Relaxed structures: Pbam Ru5Si3(110) on Fm-3m Co2FeAl(110)

1 cell of Ru5Si3(110) on 2 of Co2FeAl(110), with [001] along [1-10]; the film is strained by +1.8% and −0.6% in the plane and −0.2% along its normal. The learned potential PET-MAD placed the film on the substrate, for up to three pairs of terminations. DFT then relaxed up to 6 Å on each side of the interface, with the rest of the substrate held and the rest of the film rigid, and the same atoms of each slab alone.

The interface (12 Al, 24 Co, 12 Fe, 30 Ru and 18 Si atoms), relaxed in r2SCAN+rVV10:
96
Lattice="3.9907 0 0 0 11.2874 0 0 0 38.4" pbc="T T F"
Al 1.995 0 6.995
Co 0 1.411 6.995
Fe 1.995 2.822 6.995
Co 0 4.233 6.995
Al 1.995 5.644 6.995
Co 0 7.055 6.995
Fe 1.995 8.465 6.995
Co 0 9.877 6.995
Fe 0 0 8.991
Co 1.995 1.411 8.991
Al 0 2.822 8.991
Co 1.995 4.233 8.991
Fe 0 5.644 8.991
Co 1.995 7.055 8.991
Al 0 8.465 8.991
Co 1.995 9.877 8.991
Al 1.995 0 10.986
Co 0 1.411 10.986
Fe 1.995 2.822 10.986
Co 0 4.233 10.986
Al 1.995 5.644 10.986
Co 0 7.055 10.986
Fe 1.995 8.465 10.986
Co 0 9.877 10.986
Co 1.995 1.394 13.001
Al 0 2.805 12.965
Co 1.995 4.234 12.991
Fe 0 5.657 12.963
Co 1.995 7.074 12.995
Al 0 8.485 12.965
Co 1.995 9.872 13.011
Fe 0 11.273 12.984
Co 0 4.24 14.936
Co 0 1.368 14.975
Fe 1.995 2.814 14.98
Al 1.995 5.677 14.966
Co 0 7.113 14.96
Fe 1.995 8.474 15.036
Co 0 9.861 15.022
Al 1.995 11.266 15.029
Al 0 2.76 16.843
Fe 0 5.72 16.784
Co 1.995 4.308 16.975
Al 0 8.48 17.031
Fe 0 11.248 16.979
Co 1.995 1.376 17.075
Co 1.995 9.871 17.102
Co 1.995 6.976 17.301
Ru 0 4.307 18.68
Si 1.995 2.92 19.028
Si 1.995 11.248 19.048
Ru 0 1.442 19.075
Ru 0 6.985 19.084
Ru 0 9.868 19.241
Si 1.995 8.131 19.888
Ru 1.996 5.293 19.956
Ru 0 3.422 21.012
Ru 1.995 1.559 21.067
Si 0 0.13 21.234
Si 0 5.823 21.329
Ru 1.995 10.067 21.374
Ru 0 8.217 21.485
Si 1.996 3.777 22.325
Ru 1.996 6.382 22.524
Ru 3.99 1.752 23.031
Si 1.996 8.706 23.442
Ru 3.99 10.221 23.491
Si 1.995 0.455 23.582
Ru 0 4.575 23.557
Ru 0.001 7.393 24.06
Ru 1.994 2.778 24.554
Si 1.996 5.463 24.751
Ru 0.004 0.963 25.508
Ru 1.995 10.353 25.576
Si 3.99 3.32 25.825
Si 3.99 8.969 25.825
Ru 0 5.682 26.146
Ru 1.995 7.586 26.076
Si 1.998 1.32 26.781
Ru 1.995 3.889 27.088
Ru 3.99 10.547 27.559
Ru 0 2.098 28.11
Si 1.995 6.204 28.127
Ru 3.99 7.722 28.138
Si 1.995 9.195 28.056
Ru 3.99 4.903 28.65
Ru 1.993 0.259 28.973
Si 1.997 2.925 29.318
Ru 1.995 7.91 30.137
Ru 0 9.726 30.058
Si 3.988 0.848 30.247
Si 0 6.552 30.428
Ru 1.994 5.109 30.5
Ru 0.004 3.249 30.67
Si 1.995 10.375 31.158
Ru 1.994 1.52 31.407

The slab of Fm-3m Co2FeAl(110) alone (12 Al, 24 Co and 12 Fe atoms), relaxed in r2SCAN+rVV10:
48
Lattice="3.9907 0 0 0 11.2874 0 0 0 23.04" pbc="T T F"
Al 1.995 0 6.532
Co 0 1.411 6.532
Fe 1.995 2.822 6.532
Co 0 4.233 6.532
Al 1.995 5.644 6.532
Co 0 7.055 6.532
Fe 1.995 8.465 6.532
Co 0 9.877 6.532
Fe 0 0 8.527
Co 1.995 1.411 8.527
Al 0 2.822 8.527
Co 1.995 4.233 8.527
Fe 0 5.644 8.527
Co 1.995 7.055 8.527
Al 0 8.465 8.527
Co 1.995 9.877 8.527
Al 1.995 0 10.522
Co 0 1.411 10.522
Fe 1.995 2.822 10.522
Co 0 4.233 10.522
Al 1.995 5.644 10.522
Co 0 7.055 10.522
Fe 1.995 8.465 10.522
Co 0 9.877 10.522
Fe 0 0 12.515
Co 1.996 1.415 12.519
Al 0 2.822 12.512
Co 1.996 4.228 12.519
Fe 0 5.644 12.515
Co 1.996 7.059 12.519
Al 0 8.465 12.512
Co 1.996 9.872 12.519
Al 1.996 0 14.497
Co 0.001 1.414 14.52
Fe 1.996 2.822 14.534
Co 0.001 4.23 14.52
Al 1.996 5.644 14.497
Co 0.001 7.058 14.52
Fe 1.996 8.466 14.534
Co 0.001 9.874 14.52
Fe 0.001 0 16.429
Fe 0.001 5.644 16.429
Co 1.996 1.407 16.503
Co 1.996 4.237 16.503
Co 1.996 7.05 16.503
Co 1.996 9.881 16.503
Al 0.001 2.822 16.563
Al 0.001 8.466 16.563

The strained slab of Pbam Ru5Si3(110) alone (30 Ru and 18 Si atoms), relaxed in r2SCAN+rVV10:
48
Lattice="3.9907 0 0 0 11.2874 0 0 0 25.92" pbc="T T F"
Ru 3.989 4.353 6.56
Ru 3.989 1.385 7.034
Si 1.994 2.967 6.971
Si 1.994 11.199 7.142
Ru 3.99 6.926 7.168
Ru 3.989 9.797 7.391
Ru 1.994 5.298 7.873
Si 1.994 8.003 8.106
Ru 3.989 3.446 8.878
Ru 1.994 1.609 9.009
Si 3.989 0.171 9.199
Si 3.99 5.84 9.31
Ru 1.994 10.12 9.421
Ru 3.989 8.243 9.556
Si 1.994 3.746 10.295
Ru 1.994 6.377 10.472
Ru 3.989 1.774 10.982
Ru 3.99 4.562 11.495
Si 1.995 8.703 11.478
Ru 3.989 10.222 11.485
Si 1.994 0.449 11.55
Ru 0 7.384 12.041
Ru 1.993 2.769 12.535
Si 1.995 5.455 12.732
Ru 0.002 0.954 13.489
Ru 1.994 10.345 13.557
Si 3.988 3.311 13.806
Si 3.989 8.961 13.806
Ru 3.989 5.674 14.127
Ru 1.994 7.577 14.057
Si 1.997 1.311 14.762
Ru 1.993 3.88 15.069
Ru 3.988 10.538 15.54
Si 1.994 9.186 16.037
Ru 3.989 2.09 16.091
Si 1.993 6.195 16.108
Ru 3.989 7.714 16.119
Ru 3.989 4.894 16.631
Ru 1.992 0.251 16.954
Si 1.996 2.916 17.299
Ru 3.99 9.718 18.04
Ru 1.994 7.902 18.117
Si 3.987 0.839 18.228
Si 3.989 6.543 18.409
Ru 1.993 5.1 18.481
Ru 0.003 3.24 18.651
Si 1.994 10.367 19.139
Ru 1.993 1.512 19.388

The interface (12 Al, 24 Co, 12 Fe, 30 Ru and 18 Si atoms), relaxed in r2SCAN+rVV10:
96
Lattice="3.9907 0 0 0 11.2874 0 0 0 38.4" pbc="T T F"
Al 1.995 0 6.958
Co 0 1.411 6.958
Fe 1.995 2.822 6.958
Co 0 4.233 6.958
Al 1.995 5.644 6.958
Co 0 7.055 6.958
Fe 1.995 8.465 6.958
Co 0 9.877 6.958
Fe 0 0 8.954
Co 1.995 1.411 8.954
Al 0 2.822 8.954
Co 1.995 4.233 8.954
Fe 0 5.644 8.954
Co 1.995 7.055 8.954
Al 0 8.465 8.954
Co 1.995 9.877 8.954
Al 1.995 0 10.949
Co 0 1.411 10.949
Fe 1.995 2.822 10.949
Co 0 4.233 10.949
Al 1.995 5.644 10.949
Co 0 7.055 10.949
Fe 1.995 8.465 10.949
Co 0 9.877 10.949
Al 0 2.812 12.949
Co 1.995 4.224 12.928
Fe 3.99 5.65 12.933
Co 1.995 7.074 12.928
Al 3.99 8.471 12.95
Co 1.995 1.394 12.958
Co 1.995 9.875 12.96
Fe 3.99 11.276 12.956
Al 1.995 5.675 14.84
Fe 1.995 2.804 14.917
Co 3.99 4.252 14.939
Fe 1.995 8.472 14.946
Co 3.99 1.394 14.974
Co 3.99 7.064 14.976
Co 3.99 9.841 14.998
Al 1.995 11.262 14.975
Co 1.994 4.298 16.758
Co 1.994 7.045 16.851
Fe 3.99 11.245 16.909
Co 1.994 1.398 16.992
Al 3.989 2.847 16.966
Fe 3.989 5.645 16.981
Al 3.989 8.415 17.107
Co 1.994 9.82 17.056
Si 1.993 5.689 18.714
Ru 1.994 3.331 18.894
Si 1.993 11.208 18.937
Ru 3.988 1.377 18.98
Ru 1.993 7.974 19.117
Ru 3.988 9.853 19.19
Ru 3.989 5.687 19.986
Si 3.989 3.291 20.356
Ru 1.993 1.388 20.857
Si 3.988 8.154 20.948
Ru 1.993 9.825 21.29
Si 3.988 0.016 21.366
Ru 1.994 4.151 21.493
Ru 1.993 6.961 21.7
Ru 3.989 2.273 22.447
Si 3.988 5.266 22.467
Ru 1.994 0.529 23.311
Ru 3.988 9.974 23.377
Si 1.993 8.577 23.526
Si 1.993 2.941 23.662
Ru 1.992 5.325 23.929
Ru 3.988 7.228 23.858
Si 0 0.826 24.682
Ru 3.988 3.505 24.874
Ru 1.992 10.18 25.378
Ru 1.994 1.71 25.912
Si 3.989 5.821 25.855
Ru 1.993 7.349 25.911
Si 3.988 8.875 25.956
Ru 1.993 4.522 26.444
Ru 3.987 11.181 26.905
Si 3.99 2.592 27.113
Ru 3.988 7.426 27.937
Ru 1.994 9.346 27.855
Si 1.992 0.478 28.127
Si 1.993 6.114 28.231
Ru 3.988 4.696 28.436
Ru 1.994 2.855 28.535
Si 3.989 9.705 29.098
Ru 3.987 1.104 29.363
Ru 1.994 7.834 30.014
Si 3.988 6.457 30.32
Ru 1.99 10.576 30.325
Si 3.99 3.307 30.433
Ru 1.993 4.89 30.397
Ru 1.997 1.941 31.046
Ru 3.988 8.949 31.272
Si 3.986 0.11 31.483

The strained slab of Pbam Ru5Si3(110) alone (30 Ru and 18 Si atoms), relaxed in r2SCAN+rVV10:
48
Lattice="3.9907 0 0 0 11.2874 0 0 0 25.6" pbc="T T F"
Ru 3.984 1.037 6.522
Ru 1.989 3.483 6.53
Si 1.989 5.851 6.636
Si 1.989 10.947 6.625
Ru 1.989 8.171 6.977
Ru 3.984 9.522 7.005
Si 3.984 3.097 7.73
Ru 3.984 5.558 7.725
Ru 1.989 1.433 8.389
Si 3.984 0.101 8.895
Si 3.984 8.206 9.007
Ru 1.989 9.883 9.01
Ru 1.989 4.09 9.094
Ru 1.989 6.957 9.326
Ru 3.984 2.314 10.014
Si 3.984 5.123 10.13
Ru 1.99 0.556 10.917
Ru 3.984 9.969 10.933
Si 1.989 8.556 11.221
Si 1.989 2.942 11.266
Ru 1.988 5.326 11.535
Ru 3.984 7.229 11.464
Si 3.987 0.827 12.288
Ru 3.984 3.506 12.48
Ru 1.988 10.18 12.984
Ru 1.99 1.711 13.518
Si 3.985 5.822 13.46
Ru 1.988 7.35 13.516
Si 3.984 8.876 13.561
Ru 1.989 4.523 14.05
Ru 3.983 11.182 14.511
Si 3.986 2.593 14.719
Ru 3.984 7.428 15.543
Ru 1.99 9.347 15.461
Si 1.988 0.479 15.733
Si 1.989 6.115 15.837
Ru 3.984 4.697 16.042
Ru 1.99 2.856 16.141
Si 3.985 9.706 16.704
Ru 3.983 1.105 16.969
Ru 1.99 7.835 17.62
Si 3.984 6.458 17.926
Ru 1.986 10.577 17.931
Si 3.986 3.308 18.039
Ru 1.989 4.891 18.003
Ru 1.993 1.942 18.652
Ru 3.984 8.95 18.878
Si 3.982 0.111 19.088

The interface (12 Al, 24 Co, 12 Fe, 30 Ru and 18 Si atoms), relaxed in r2SCAN+rVV10:
96
Lattice="3.9907 0 0 0 11.2874 0 0 0 38.4" pbc="T T F"
Al 1.995 0 7.165
Co 0 1.411 7.165
Fe 1.995 2.822 7.165
Co 0 4.233 7.165
Al 1.995 5.644 7.165
Co 0 7.055 7.165
Fe 1.995 8.465 7.165
Co 0 9.877 7.165
Fe 0 0 9.16
Co 1.995 1.411 9.16
Al 0 2.822 9.16
Co 1.995 4.233 9.16
Fe 0 5.644 9.16
Co 1.995 7.055 9.16
Al 0 8.465 9.16
Co 1.995 9.877 9.16
Al 1.995 0 11.156
Co 0 1.411 11.156
Fe 1.995 2.822 11.156
Co 0 4.233 11.156
Al 1.995 5.644 11.156
Co 0 7.055 11.156
Fe 1.995 8.465 11.156
Co 0 9.877 11.156
Co 1.995 7.061 13.148
Co 1.995 9.88 13.148
Co 1.995 1.404 13.151
Al 0 2.814 13.152
Co 1.995 4.228 13.161
Fe 0 5.65 13.157
Al 0 8.473 13.15
Fe 0 11.281 13.156
Al 1.995 0.016 15.134
Fe 1.995 2.793 15.142
Al 1.995 5.659 15.129
Fe 1.995 8.484 15.118
Co 0 1.386 15.179
Co 0 4.224 15.163
Co 0 7.103 15.193
Co 0 9.869 15.198
Al 0 2.763 17.13
Co 1.996 4.202 17.098
Fe 0 5.657 17.061
Co 1.995 7.132 17.144
Co 1.995 9.881 17.071
Co 1.995 1.38 17.248
Fe 0 11.238 17.173
Al 0 8.483 17.402
Si 1.996 5.679 18.776
Ru 0 4.155 19.128
Si 1.996 11.258 19.093
Ru 1.996 8.821 19.212
Ru 0 1.372 19.363
Si 1.996 2.754 19.461
Ru 0.001 6.817 19.633
Ru 0.001 10.071 20.089
Ru 1.996 4.856 20.882
Si 1.996 7.309 21.088
Ru 1.995 1.019 21.426
Ru 0 3.059 21.561
Si 0.001 5.457 22.079
Ru 1.996 9.631 22.091
Si 0 11.062 22.125
Ru 0 7.882 22.264
Si 1.996 3.131 22.953
Ru 1.996 6.077 23.273
Ru 3.99 1.439 23.673
Ru 0.001 4.232 24.243
Si 1.996 8.343 24.186
Ru 0 9.871 24.242
Si 1.995 0.11 24.287
Ru 0.001 7.045 24.775
Ru 1.994 2.43 25.269
Si 1.996 5.115 25.466
Ru 0.003 0.614 26.223
Ru 1.995 10.005 26.29
Si 3.989 2.994 26.482
Si 3.99 8.67 26.53
Ru 0 5.375 26.837
Ru 1.996 7.253 26.778
Si 1.998 0.843 27.604
Ru 1.995 3.635 27.728
Ru 0 10.28 28.372
Ru 0.002 1.841 28.665
Si 1.996 9.011 28.71
Si 1.995 5.878 28.847
Ru 0.002 7.375 28.757
Ru 0 4.535 29.337
Ru 1.995 0.282 29.981
Si 1.993 2.802 29.983
Ru 1.997 7.724 30.727
Ru 0.005 9.169 30.742
Si 3.99 0.242 31.059
Si 0.001 6.273 31.087
Ru 3.985 2.585 31.247
Ru 1.995 4.913 31.191

The strained slab of Pbam Ru5Si3(110) alone (30 Ru and 18 Si atoms), relaxed in r2SCAN+rVV10:
48
Lattice="3.9907 0 0 0 11.2874 0 0 0 25.6" pbc="T T F"
Si 1.993 5.865 6.476
Ru 1.993 8.268 6.646
Ru 3.988 4.035 6.977
Si 1.993 2.566 7.518
Si 1.993 10.763 7.541
Ru 3.988 1.055 7.575
Ru 3.989 6.648 7.666
Ru 3.988 9.51 7.965
Ru 1.993 4.783 8.58
Si 1.993 7.601 8.843
Ru 3.988 3.08 9.434
Ru 1.993 1.247 9.549
Si 3.988 11.129 9.785
Si 3.989 5.472 9.854
Ru 1.993 9.811 10.033
Ru 3.989 7.901 10.116
Si 1.994 3.344 10.877
Ru 1.993 6.033 11.048
Ru 3.988 1.448 11.553
Si 1.994 8.347 12.031
Si 1.993 0.114 12.132
Ru 3.989 4.236 12.089
Ru 3.988 9.875 12.087
Ru 3.989 7.048 12.621
Ru 1.991 2.433 13.114
Si 1.993 5.119 13.311
Ru 0.001 0.618 14.069
Ru 1.992 10.009 14.136
Si 3.987 2.998 14.327
Si 3.988 8.674 14.376
Ru 1.993 7.257 14.624
Ru 3.988 5.378 14.682
Si 1.996 0.847 15.45
Ru 1.992 3.639 15.574
Ru 3.988 10.284 16.218
Ru 3.99 1.845 16.511
Ru 3.99 7.379 16.602
Si 1.994 9.015 16.555
Si 1.993 5.882 16.692
Ru 3.988 4.538 17.183
Ru 1.993 0.286 17.827
Si 1.99 2.806 17.828
Ru 1.994 7.728 18.573
Ru 0.003 9.173 18.588
Si 3.988 0.246 18.905
Si 3.989 6.277 18.933
Ru 1.993 4.917 19.036
Ru 3.983 2.588 19.092
